Relaxed structures: Fm-3m K2PdCl6(111) on P42/mnm MgF2(110)

2 cells of K2PdCl6(111) on 4 of MgF2(110), with [10-1] along [1-10]; the film is strained by +2.8% and −4.7% in the plane and +1.0% along its normal. The learned potential PET-MAD placed the film on the substrate, for up to three pairs of terminations. DFT then relaxed up to 6 Å on each side of the interface, with the rest of the substrate held and the rest of the film rigid, and the same atoms of each slab alone.

The interface (48 Cl, 96 F, 16 K, 48 Mg and 8 Pd atoms), relaxed in r2SCAN+rVV10:
216
Lattice="0 6.4861 0 -12.1067 0 0 0 0 53.76" pbc="T T F"
F -9.083 0.006 6.558
F -6.056 0.006 6.558
F -3.029 0.006 6.558
F -0.003 0.006 6.558
Mg -10.595 0.001 7.708
Mg -7.568 0.001 7.708
Mg -4.542 0.001 7.708
Mg -1.515 0.001 7.708
F -10.591 4.469 7.745
F -7.565 4.469 7.745
F -4.538 4.469 7.745
F -1.511 4.469 7.745
F -10.592 2.018 7.756
F -7.565 2.018 7.756
F -4.538 2.018 7.756
F -1.512 2.018 7.756
Mg -12.105 3.244 7.963
Mg -9.078 3.244 7.963
Mg -6.052 3.244 7.963
Mg -3.025 3.244 7.963
F -9.082 6.482 9.114
F -6.055 6.482 9.114
F -3.029 6.482 9.114
F -0.002 6.482 9.114
F -9.08 3.248 9.87
F -6.053 3.248 9.87
F -3.027 3.248 9.87
F 0 3.248 9.87
Mg -9.08 0 11.087
Mg -6.053 0 11.087
Mg -3.026 0 11.087
Mg 0 0 11.087
F -10.593 1.288 11.12
F -7.566 1.288 11.12
F -4.54 1.288 11.12
F -1.513 1.288 11.12
F -10.593 5.201 11.125
F -7.566 5.201 11.125
F -4.539 5.201 11.125
F -1.513 5.201 11.125
Mg -10.593 3.245 11.168
Mg -7.567 3.245 11.168
Mg -4.54 3.245 11.168
Mg -1.513 3.245 11.168
F -9.08 3.243 12.418
F -6.053 3.243 12.418
F -3.027 3.243 12.418
F 0 3.243 12.418
F -9.08 0 13.102
F -6.053 0 13.102
F -3.027 0 13.102
F 0 0 13.102
Mg -10.593 0 14.381
Mg -7.567 0 14.381
Mg -4.54 0 14.381
Mg -1.513 0 14.381
F -10.593 1.963 14.381
F -7.567 1.963 14.381
F -4.54 1.963 14.381
F -1.513 1.963 14.381
Mg -9.08 3.243 14.381
Mg -6.053 3.243 14.381
Mg -3.027 3.243 14.381
Mg 0 3.243 14.381
F -10.593 4.523 14.381
F -7.567 4.523 14.381
F -4.54 4.523 14.381
F -1.513 4.523 14.381
F -9.08 0 15.661
F -6.053 0 15.661
F -3.027 0 15.661
F 0 0 15.661
F -9.08 3.243 16.345
F -6.053 3.243 16.345
F -3.027 3.243 16.345
F 0 3.243 16.345
Mg -9.08 0 17.624
Mg -6.053 0 17.624
Mg -3.027 0 17.624
Mg 0 0 17.624
F -10.593 1.28 17.624
F -7.567 1.28 17.624
F -4.54 1.28 17.624
F -1.513 1.28 17.624
Mg -10.593 3.243 17.624
Mg -7.567 3.243 17.624
Mg -4.54 3.243 17.624
Mg -1.513 3.243 17.624
F -10.593 5.206 17.624
F -7.567 5.206 17.624
F -4.54 5.206 17.624
F -1.513 5.206 17.624
F -9.08 3.243 18.904
F -6.053 3.243 18.904
F -3.027 3.243 18.904
F 0 3.243 18.904
F -9.08 0 19.588
F -6.053 0 19.588
F -3.027 0 19.588
F 0 0 19.588
Mg -10.595 0.001 20.86
F -10.594 1.956 20.867
F -7.57 1.958 20.883
F -4.546 1.954 20.866
F -1.515 1.958 20.877
Mg -9.087 3.245 20.898
Mg -6.052 3.242 20.899
Mg -3.033 3.239 20.898
Mg 0.001 3.242 20.899
F -10.599 4.531 20.866
F -7.568 4.526 20.876
F -4.54 4.528 20.866
F -1.517 4.526 20.882
Mg -7.566 6.485 20.857
Mg -4.541 6.484 20.86
Mg -1.513 6.485 20.857
F -3.025 0.011 22.155
F -0.004 0.011 22.161
F -9.078 6.475 22.155
F -6.057 6.474 22.161
F -12.104 3.238 22.859
F -6.051 3.241 22.859
F -3.051 3.224 22.857
F -9.104 3.256 22.857
Mg -12.097 0.011 24.104
Mg -9.09 0.023 24.09
Mg -6.044 6.47 24.103
Mg -3.036 6.458 24.089
F -7.561 1.244 24.2
F -4.549 1.222 24.228
F -10.584 1.267 24.183
Mg -7.585 3.241 24.171
Mg -1.532 3.24 24.172
F -4.53 5.214 24.182
F -1.508 5.237 24.2
F -10.602 5.259 24.228
F -1.523 1.204 24.293
Mg -4.56 3.223 24.312
Mg -10.614 3.258 24.312
F -7.577 5.277 24.291
F -2.989 3.126 25.392
F -0.083 3.19 25.397
F -6.137 3.291 25.396
F -9.042 3.355 25.392
Cl -11.051 0.116 27.202
Cl -4.997 6.355 27.203
K -1.621 2.089 27.53
K -7.674 4.384 27.531
Cl -8.019 1.271 27.569
Cl -1.965 5.202 27.57
Cl -4.655 3.099 27.909
Cl -10.709 3.372 27.909
Pd -9.955 1.407 28.859
Pd -3.901 5.064 28.86
Cl -3.142 0.481 29.976
Cl -9.195 5.99 29.974
Cl -11.863 1.472 30.206
Cl -5.809 4.998 30.206
K -5.975 1.641 30.391
Cl -8.86 2.704 30.427
Cl -2.806 3.766 30.426
K -12.028 4.828 30.392
K -10.125 1.612 33.105
K -4.071 4.855 33.105
Cl -7.077 0.005 33.158
Cl -4.204 1.615 33.17
Cl -7.079 3.221 33.165
Cl -1.023 3.248 33.158
Cl -10.258 4.858 33.17
Cl -1.025 6.465 33.165
Pd -6.105 1.611 34.515
Pd -0.052 4.854 34.515
Cl -5.126 0.005 35.866
Cl -8.005 1.605 35.861
K -2.09 1.611 35.927
Cl -11.179 3.248 35.866
Cl -5.14 3.221 35.871
Cl -1.952 4.848 35.861
K -8.143 4.854 35.927
Cl -11.193 6.464 35.871
K -6.089 1.612 38.717
K -0.036 4.855 38.717
Cl -3.041 0.005 38.769
Cl -0.169 1.615 38.782
Cl -9.095 3.248 38.769
Cl -3.043 3.221 38.777
Cl -6.222 4.858 38.782
Cl -9.097 6.465 38.777
Pd -2.07 1.611 40.127
Pd -8.123 4.854 40.127
Cl -1.09 0.005 41.478
K -10.161 1.611 41.538
Cl -3.97 1.605 41.472
Cl -7.143 3.248 41.478
Cl -1.105 3.221 41.483
Cl -10.023 4.848 41.472
K -4.108 4.854 41.538
Cl -7.158 6.464 41.483
K -2.087 1.619 44.316
K -8.141 4.862 44.316
Cl -11.13 0.009 44.4
Cl -8.293 1.624 44.438
Cl -11.143 3.217 44.396
Cl -5.077 3.252 44.4
Cl -2.239 4.867 44.438
Cl -5.09 6.46 44.396
Pd -10.192 1.619 45.787
Pd -4.139 4.862 45.787
K -6.192 1.616 46.93
K -0.139 4.859 46.93
Cl -9.226 0.013 47.144
Cl -3.192 0.003 47.133
Cl -0.019 1.612 47.086
Cl -9.245 3.246 47.133
Cl -3.173 3.256 47.144
Cl -6.072 4.855 47.086

The strained slab of Fm-3m K2PdCl6(111) alone (48 Cl, 16 K and 8 Pd atoms), relaxed in r2SCAN+rVV10:
72
Lattice="0 6.4861 0 -12.1067 0 0 0 0 33.6" pbc="T T F"
Cl -5.019 3.345 6.932
Cl -11.055 3.129 6.954
Cl -4.861 0.091 7.107
Cl -8.108 1.636 7.095
Cl -2.058 4.807 7.09
Cl -10.931 6.382 7.099
K -1.926 1.553 7.234
K -7.999 4.89 7.234
Pd -10.046 1.607 8.382
Pd -3.997 4.843 8.375
Cl -11.959 1.579 9.711
Cl -3.148 3.134 9.7
Cl -9.182 3.297 9.722
Cl -5.905 4.867 9.707
Cl -9.052 0.091 9.833
Cl -2.989 6.337 9.842
K -6.074 1.634 9.861
K -0.011 4.816 9.86
K -10.102 1.604 12.63
K -4.049 4.847 12.63
Cl -4.182 1.606 12.695
Cl -7.056 3.213 12.69
Cl -1.001 3.239 12.682
Cl -10.235 4.849 12.695
Cl -7.054 6.482 12.682
Cl -1.003 6.456 12.69
Pd -6.083 1.603 14.04
Pd -0.029 4.846 14.04
Cl -7.983 1.597 15.385
Cl -11.156 3.24 15.391
Cl -5.117 3.213 15.396
Cl -1.929 4.84 15.385
Cl -11.171 6.456 15.396
Cl -5.103 6.483 15.391
K -2.067 1.603 15.451
K -8.12 4.846 15.451
K -6.067 1.604 18.241
K -0.013 4.847 18.241
Cl -0.146 1.606 18.306
Cl -9.072 3.239 18.294
Cl -3.021 3.213 18.301
Cl -6.199 4.849 18.306
Cl -9.074 6.456 18.301
Cl -3.018 6.482 18.294
Pd -2.047 1.603 19.651
Pd -8.1 4.846 19.651
Cl -3.947 1.597 20.996
Cl -7.121 3.24 21.002
Cl -1.082 3.213 21.007
Cl -10 4.84 20.996
Cl -7.135 6.456 21.007
Cl -1.067 6.483 21.002
K -10.138 1.603 21.062
K -4.085 4.846 21.062
K -2.065 1.611 23.841
K -8.118 4.854 23.841
Cl -11.107 0.001 23.925
Cl -11.12 3.209 23.92
Cl -5.054 3.244 23.925
Cl -5.067 6.452 23.92
Cl -8.27 1.616 23.962
Cl -2.217 4.859 23.962
Pd -10.169 1.611 25.311
Pd -4.116 4.854 25.311
K -6.169 1.607 26.455
K -0.116 4.85 26.455
Cl -12.102 1.604 26.61
Cl -6.049 4.847 26.61
Cl -9.203 0.005 26.668
Cl -9.223 3.238 26.658
Cl -3.15 3.248 26.668
Cl -3.17 6.481 26.658
